Relaxed crystal structures

Ga2SeO5 (Immm), relaxed in r2SCAN+rVV10:
{"group": "Immm", "cell": {"a": 2.988, "b": 3.729, "c": 16.109}, "sites": [["Ga", "4i", 0, 0, 0.1934], ["Se", "2b", 0, 0.5, 0.5], ["O", "2c", 0.5, 0.5, 0], ["O", "4j", 0.5, 0, 0.1154], ["O", "4j", 0.5, 0, 0.2789]]}

Ga2SeO5 (Pbcm), relaxed in r2SCAN+rVV10:
{"group": "Pbcm", "cell": {"a": 5.385, "b": 13.135, "c": 6.181}, "sites": [["Ga", "4c", 0.6185, 0.25, 0], ["Ga", "4d", 0.1227, 0.2997, 0.25], ["Se", "4d", 0.7269, 0.4667, 0.25], ["O", "4c", -0.0304, 0.25, 0], ["O", "4d", 0.4239, 0.2355, 0.25], ["O", "8e", 0.6171, 0.3985, 0.0366], ["O", "4d", 0.0436, 0.4353, 0.25]]}

Ga2SeO5 (Pbcm), relaxed in r2SCAN+rVV10:
{"group": "Pbcm", "cell": {"a": 5.358, "b": 13.052, "c": 6.331}, "sites": [["Ga", "4c", 0.8397, 0.25, 0], ["Ga", "4d", 0.3366, 0.1927, 0.25], ["Se", "4d", 0.935, 0.4681, 0.25], ["O", "4c", 0.1984, 0.25, 0], ["O", "4d", 0.6634, 0.2302, 0.25], ["O", "8e", 0.8372, 0.3978, 0.0389], ["O", "4d", 0.6905, 0.5543, 0.25]]}

Ga2SeO5 (P-1), relaxed in r2SCAN+rVV10:
{"group": "P-1", "cell": {"a": 5.239, "b": 5.306, "c": 9.145, "alpha": 88.54, "beta": 61.37, "gamma": 103.1}, "sites": [["Ga", "2i", 0.1856, 0.9879, 0.0747], ["Ga", "2i", 0.6062, 0.4533, 0.1734], ["Se", "2i", -0.1059, 0.22, 0.4021], ["O", "2i", 0.565, 0.2328, 0.0326], ["O", "2i", -0.1468, 0.3457, 0.2441], ["O", "2i", 0.8166, 0.7917, 0.0913], ["O", "2i", 0.0142, -0.041, 0.3165], ["O", "2i", 0.2311, 0.4307, 0.3603]]}

Ga2SeO5 (P21/c), relaxed in r2SCAN+rVV10:
{"group": "P2_1/c", "cell": {"a": 8.468, "b": 5.08, "c": 10.221, "beta": 98.72}, "sites": [["Ga", "4e", 0.0776, 0.2465, 0.0085], ["Ga", "4e", 0.1734, 0.664, -0.2272], ["Se", "4e", 0.3877, 0.1617, -0.1385], ["O", "4e", 0.0823, 0.5691, -0.0847], ["O", "4e", 0.2458, 0.0054, -0.2538], ["O", "4e", 0.0537, -0.0458, 0.1231], ["O", "4e", 0.2964, 0.1566, -0.0021], ["O", "4e", 0.3681, 0.4763, -0.1965]]}

Ga2SeO5 (P1), relaxed in r2SCAN+rVV10:
{"group": "P1", "cell": {"a": 5.668, "b": 5.064, "c": 7.401, "alpha": 87.37, "beta": 108.76, "gamma": 90.4}, "sites": [["Ga", "1a", -0.134, 0, 0], ["Ga", "1a", 0.176, 0.5019, 0.0043], ["Ga", "1a", 0.4554, -0.0147, 0.241], ["Ga", "1a", 0.7841, 0.4942, 0.241], ["Se", "1a", 0.2719, 0.0168, -0.2674], ["Se", "1a", 0.6617, 0.5892, -0.395], ["O", "1a", -0.0268, 0.3121, 0.1365], ["O", "1a", 0.1672, -0.1942, 0.1441], ["O", "1a", -0.295, -0.1607, 0.1661], ["O", "1a", 0.4704, 0.3424, 0.1938], ["O", "1a", 0.8899, 0.51, 0.5089], ["O", "1a", 0.5753, 0.904, 0.5054], ["O", "1a", -0.1554, -0.3181, -0.1748], ["O", "1a", 0.0969, 0.1753, -0.1436], ["O", "1a", 0.553, 0.1584, -0.1634], ["O", "1a", 0.3216, -0.2975, -0.1718]]}

Ga2SeO5 (P1), relaxed in r2SCAN+rVV10:
{"group": "P1", "cell": {"a": 4.691, "b": 6.251, "c": 7.211, "alpha": 102.61, "beta": 105.19, "gamma": 89.97}, "sites": [["Ga", "1a", 0, 0, 0], ["Ga", "1a", 0.0011, 0.4923, -0.0049], ["Ga", "1a", 0.6128, 0.3105, 0.2423], ["Ga", "1a", 0.6026, 0.8061, 0.2427], ["Se", "1a", 0.3523, 0.171, -0.2901], ["Se", "1a", 0.4982, 0.646, -0.3896], ["O", "1a", 0.2138, 0.2796, 0.1323], ["O", "1a", 0.2127, 0.7756, 0.1111], ["O", "1a", 0.7821, 0.0462, 0.2076], ["O", "1a", 0.7751, 0.5477, 0.1867], ["O", "1a", 0.6504, 0.4114, 0.5148], ["O", "1a", 0.6308, 0.8398, 0.5124], ["O", "1a", 0.2126, -0.0259, -0.2056], ["O", "1a", 0.217, 0.4128, -0.2039], ["O", "1a", 0.7144, 0.2098, -0.1272], ["O", "1a", 0.7486, 0.7078, -0.1589]]}

Ga2SeO5 (C2/m), relaxed in r2SCAN+rVV10:
{"group": "C2/m", "cell": {"a": 26.729, "b": 6.227, "c": 4.659, "beta": 91.36}, "sites": [["Ga", "2a", 0, 0, 0], ["Ga", "2b", 0, 0.5, 0], ["Ga", "4f", 0.25, 0.25, 0.5], ["Ga", "8j", 0.0614, 0.2483, 0.4549], ["Se", "4i", 0.151, 0, 0.8047], ["Se", "4i", 0.3197, 0, 0.9939], ["O", "4i", 0.0611, 0, 0.2381], ["O", "4i", 0.2096, 0, 0.6387], ["O", "4i", 0.2811, 0, 0.3031], ["O", "4i", 0.4364, 0, 0.7483], ["O", "8j", 0.0219, 0.2522, 0.7693], ["O", "8j", 0.1266, 0.2176, 0.6315], ["O", "8j", 0.204, 0.2822, 0.1749]]}

Ga2SeO5 (C2/m), relaxed in r2SCAN+rVV10:
{"group": "C2/m", "cell": {"a": 9.207, "b": 6.249, "c": 13.181, "beta": 92.4}, "sites": [["Ga", "2a", 0, 0, 0], ["Ga", "2b", 0, 0.5, 0], ["Ga", "4f", 0.25, 0.25, 0.5], ["Ga", "8j", 0.2316, 0.2468, 0.1269], ["Se", "4i", 0.4165, 0, 0.3087], ["Se", "4i", -0.0059, 0, 0.3547], ["O", "4i", 0.1223, 0, 0.1238], ["O", "4i", 0.6303, 0, 0.1297], ["O", "4i", 0.3398, 0, 0.4302], ["O", "4i", 0.8289, 0, 0.4249], ["O", "8j", 0.3868, 0.2466, 0.046], ["O", "8j", 0.3208, 0.2131, 0.2598], ["O", "8j", 0.0787, 0.2181, 0.4062]]}

Ga2SeO5 (P-1), relaxed in r2SCAN+rVV10:
{"group": "P-1", "cell": {"a": 5.688, "b": 5.086, "c": 14.752, "alpha": 87.35, "beta": 109.32, "gamma": 90.16}, "sites": [["Ga", "2i", 0.1397, 0.2506, 0.0023], ["Ga", "2i", 0.1656, 0.2566, 0.5001], ["Ga", "2i", 0.4456, -0.258, 0.1224], ["Ga", "2i", 0.7618, 0.2522, 0.1215], ["Se", "2i", 0.2448, -0.2272, 0.3687], ["Se", "2i", 0.649, 0.3501, 0.3053], ["O", "2i", -0.0487, 0.0597, 0.0746], ["O", "2i", 0.1652, -0.4417, 0.0783], ["O", "2i", -0.3099, -0.4025, 0.0831], ["O", "2i", 0.4529, 0.0963, 0.1006], ["O", "2i", 0.8744, 0.2686, 0.2588], ["O", "2i", 0.569, 0.6629, 0.2585], ["O", "2i", -0.1593, -0.5605, 0.4196], ["O", "2i", 0.0712, -0.0742, 0.4341], ["O", "2i", 0.5287, -0.0944, 0.4193], ["O", "2i", 0.302, -0.5405, 0.4149]]}

Ga2SeO5 (P-1), relaxed in r2SCAN+rVV10:
{"group": "P-1", "cell": {"a": 7.244, "b": 6.345, "c": 8.525, "alpha": 89.72, "beta": 97.89, "gamma": 77.39}, "sites": [["Ga", "2i", -0.1758, -0.0803, 0.0175], ["Ga", "2i", -0.1739, 0.4179, 0.0185], ["Ga", "2i", 0.0459, 0.1087, 0.3597], ["Ga", "2i", 0.0312, 0.6235, 0.3594], ["Se", "2i", -0.4665, 0.2384, 0.2213], ["Se", "2i", 0.42, -0.2361, 0.3045], ["O", "2i", -0.0241, 0.132, 0.1203], ["O", "2i", -0.0327, 0.6315, 0.1216], ["O", "2i", -0.3092, 0.7016, -0.0984], ["O", "2i", -0.295, 0.2031, -0.1135], ["O", "2i", -0.3779, -0.0004, 0.1422], ["O", "2i", -0.3729, 0.4337, 0.1476], ["O", "2i", 0.3146, 0.0081, 0.3706], ["O", "2i", 0.3042, -0.4151, 0.3755], ["O", "2i", -0.0867, -0.0981, 0.3896], ["O", "2i", -0.0617, 0.387, 0.3914]]}

Ga2SeO5 (P-1), relaxed in r2SCAN+rVV10:
{"group": "P-1", "cell": {"a": 9.111, "b": 6.262, "c": 7.277, "alpha": 77.1, "beta": 108.91, "gamma": 90.04}, "sites": [["Ga", "2i", -0.2384, -0.0142, 0.0516], ["Ga", "2i", -0.2366, 0.4889, 0.0525], ["Ga", "2i", -0.0719, 0.3134, -0.2564], ["Ga", "2i", -0.0614, 0.8133, -0.2392], ["Se", "2i", -0.5316, 0.3253, -0.281], ["Se", "2i", -0.3509, 0.1386, 0.4098], ["O", "2i", -0.1483, 0.2642, -0.044], ["O", "2i", -0.1713, 0.7658, -0.0625], ["O", "2i", -0.0366, -0.0716, 0.2634], ["O", "2i", -0.0278, 0.4337, 0.2722], ["O", "2i", -0.4294, 0.0768, -0.173], ["O", "2i", -0.4299, 0.5158, -0.1731], ["O", "2i", -0.3261, 0.7072, 0.1631], ["O", "2i", -0.3001, 0.2029, 0.1938], ["O", "2i", -0.2407, -0.1011, 0.5224], ["O", "2i", -0.2566, 0.3341, 0.5252]]}

Ga2SeO5 (P-1), relaxed in r2SCAN+rVV10:
{"group": "P-1", "cell": {"a": 9.63, "b": 6.256, "c": 7.275, "alpha": 77.93, "beta": 103.83, "gamma": 71.12}, "sites": [["Ga", "2i", -0.2361, -0.1457, 0.0537], ["Ga", "2i", -0.2382, 0.3601, 0.0509], ["Ga", "2i", -0.0604, 0.0835, -0.2403], ["Ga", "2i", -0.0749, 0.6014, -0.2566], ["Se", "2i", -0.5315, 0.3359, -0.2789], ["Se", "2i", -0.3517, 0.074, 0.4096], ["O", "2i", -0.1531, 0.0871, -0.0439], ["O", "2i", -0.1675, 0.6013, -0.0619], ["O", "2i", -0.0263, -0.3055, 0.2698], ["O", "2i", -0.0368, 0.2109, 0.2646], ["O", "2i", -0.4298, 0.0387, -0.1738], ["O", "2i", -0.4314, 0.4786, -0.1688], ["O", "2i", -0.3253, 0.6248, 0.1618], ["O", "2i", -0.2995, 0.1022, 0.1958], ["O", "2i", -0.2522, -0.2251, 0.5148], ["O", "2i", -0.2468, 0.2045, 0.533]]}

Ga2SeO5 (P21/c), relaxed in r2SCAN+rVV10:
{"group": "P2_1/c", "cell": {"a": 7.653, "b": 4.913, "c": 10.593, "beta": 114}, "sites": [["Ga", "4e", 0.0212, 0.0458, 0.1517], ["Ga", "4e", 0.1913, 0.0257, 0.4989], ["Se", "4e", 0.4135, 0.1152, 0.839], ["O", "4e", 0.044, 0.7469, 0.5402], ["O", "4e", 0.1091, 0.6445, 0.8208], ["O", "4e", 0.2586, 0.248, 0.6824], ["O", "4e", 0.2709, 0.1423, 0.9305], ["O", "4e", 0.4487, 0.6074, 0.1033]]}
